Relaxed point defects in TiV2C2 (Immm)

Each is one defect in a periodic cell, named by the atoms that it adds and removes. Nearby atoms may have rearranged, and its site needn't be the most stable one. Unless it was free, the lattice is the bulk crystal's, which may come from another functional.

One interstitial Mg atom (C30MgTi15V30), relaxed in r2SCAN with the lattice free:
76
Lattice="0 0 9.2951 -7.5047 -6.0335 -4.6475 7.5047 -6.0334 4.6475" pbc="T T T"
C -5.975 -6.048 -3.164
V -4.509 -6.048 -1.789
C -4.516 -8.059 -1.531
C -4.514 -4.042 -1.541
Ti -3.007 -8.058 -0.014
Ti -3.009 -4.054 -0.014
C -4.516 -8.059 1.502
C -1.499 -8.054 1.503
C 1.518 -8.059 1.502
C -4.514 -4.042 1.512
C -1.499 -4.039 1.503
C 1.515 -4.042 1.512
V -1.499 -6.035 1.732
V -1.499 -2.042 1.727
V 1.525 -2.038 1.745
V -1.499 -10.07 1.782
V 1.489 -10.059 1.769
V -4.509 -6.048 1.76
V 1.51 -6.048 1.76
V -3.004 -8.028 2.838
V 0.005 -8.028 2.838
V -2.999 -4.039 2.838
V 0.001 -4.039 2.838
V 3.017 -4.026 2.849
V 0.054 -0.052 2.766
V 2.982 -8.072 2.873
C -0.038 -10.071 3.133
C -5.975 -6.048 3.135
C -2.996 -6.037 3.081
C -0.002 -6.037 3.081
C 2.976 -6.048 3.135
C 0.006 -2.04 3.071
Ti 1.479 -10.087 4.633
Ti -1.499 -9.22 4.633
Ti -1.499 -6.097 4.633
Ti -7.498 -6.035 4.633
Ti -4.48 -6.048 4.633
Ti 1.482 -6.048 4.633
Ti 4.5 -6.035 4.633
Ti -1.499 -2.161 4.633
Ti 1.487 -2.011 4.633
C -0.038 -10.071 6.133
C 6.006 -6.05 6.141
C 2.976 -6.048 6.132
C -2.996 -6.037 6.185
C -0.002 -6.037 6.185
C 0.006 -2.04 6.195
V 2.982 -8.072 6.393
V -3.004 -8.028 6.428
V 0.005 -8.028 6.428
V -2.999 -4.039 6.428
V 0.001 -4.039 6.428
V 3.017 -4.026 6.417
V 0.054 -0.052 6.5
V 4.453 -6.085 7.414
V -1.499 -10.07 7.484
V 1.489 -10.059 7.497
V -1.499 -6.035 7.534
V 1.51 -6.048 7.507
V -1.499 -2.042 7.539
V 1.525 -2.038 7.521
C 4.5 -8.073 7.718
C -1.499 -8.054 7.763
C 1.518 -8.059 7.764
C -1.499 -4.039 7.763
C 1.515 -4.042 7.754
C 4.544 -4.037 7.78
Ti 0.008 -8.058 9.281
Ti 3.02 -8.045 9.281
Mg 6.006 -5.498 9.281
Ti 0.01 -4.054 9.281
Ti 3.028 -4.054 9.281
C 4.5 -8.073 10.843
C 4.544 -4.037 10.781
V 4.453 -6.085 11.147
C 6.006 -6.05 12.42
